Relaxed point defects in K2ZnF4 (I4/mmm)

Each is one defect in a periodic cell, named by the atoms that it adds and removes. Nearby atoms may have rearranged, and its site needn't be the most stable one. Unless it was free, the lattice is the bulk crystal's, which may come from another functional.

Ca in place of one K atom (CaF36K17Zn9, charge +1), relaxed in r2SCAN:
63
Lattice="-6.0702 -6.0702 -6.5246 -6.0702 6.0702 -6.5246 6.0702 -6.0702 -6.5246" pbc="T T T"
F -6.068 -6.071 -17.257
F -4.371 -4.372 -15.077
K -2.045 -6.073 -14.985
K -6.072 -2.044 -14.985
K -1.958 -1.957 -14.924
Ca -6.07 -6.065 -14.835
F -2.054 -4.054 -13.153
F -4.054 -2.055 -13.151
F -2.055 -8.086 -13.149
F -8.085 -2.056 -13.15
F -4.138 -6.071 -12.997
F -6.07 -4.138 -12.999
Zn -4.055 -4.056 -13.032
F -0.001 -10.133 -12.946
F 0 -2.009 -12.942
F -10.133 -0.002 -12.945
F -2.008 -0.001 -12.942
Zn 0 -0.001 -12.894
K -2.01 -6.073 -11.189
K -6.07 -2.014 -11.187
K -2.047 -10.091 -11.139
F 0.001 -8.047 -11.08
F -0.005 -4.099 -11.082
K -10.09 -2.049 -11.137
K -2.048 -2.048 -11.139
F -8.047 0 -11.082
F -4.099 -0.005 -11.08
F -4.003 -4.016 -11.021
F -2.1 -6.066 -8.56
F 2.103 -6.065 -8.558
F -6.069 -2.095 -8.555
F -6.069 2.106 -8.562
K 0.001 -4.029 -8.459
F -1.69 -1.691 -8.547
F 1.689 -1.689 -8.545
K -4.029 0 -8.46
F -1.696 1.697 -8.55
K -4.119 -4.116 -8.402
K 4.114 -4.116 -8.4
K -4.113 4.111 -8.398
Zn -2.02 -6.071 -6.559
F 0 -6.071 -6.613
Zn 2.02 -6.071 -6.557
F -2.017 -4.016 -6.629
F 2.017 -4.016 -6.624
Zn -6.07 -2.02 -6.556
F -4.015 -2.017 -6.627
F -6.07 0 -6.613
Zn -6.07 2.02 -6.56
F -4.016 2.016 -6.624
Zn -2.016 -2.017 -6.502
Zn 2.015 -2.016 -6.5
F -0.001 -1.935 -6.471
F -1.934 -0.002 -6.473
Zn -2.015 2.014 -6.505
K 0 -4.061 -4.665
K -4.058 -0.002 -4.664
K -4.023 -4.023 -4.618
F -2.061 -2.074 -4.49
F 2.057 -2.069 -4.488
K 0.001 0 -4.538
F -2.064 2.052 -4.495
F 0 -0.007 -1.914
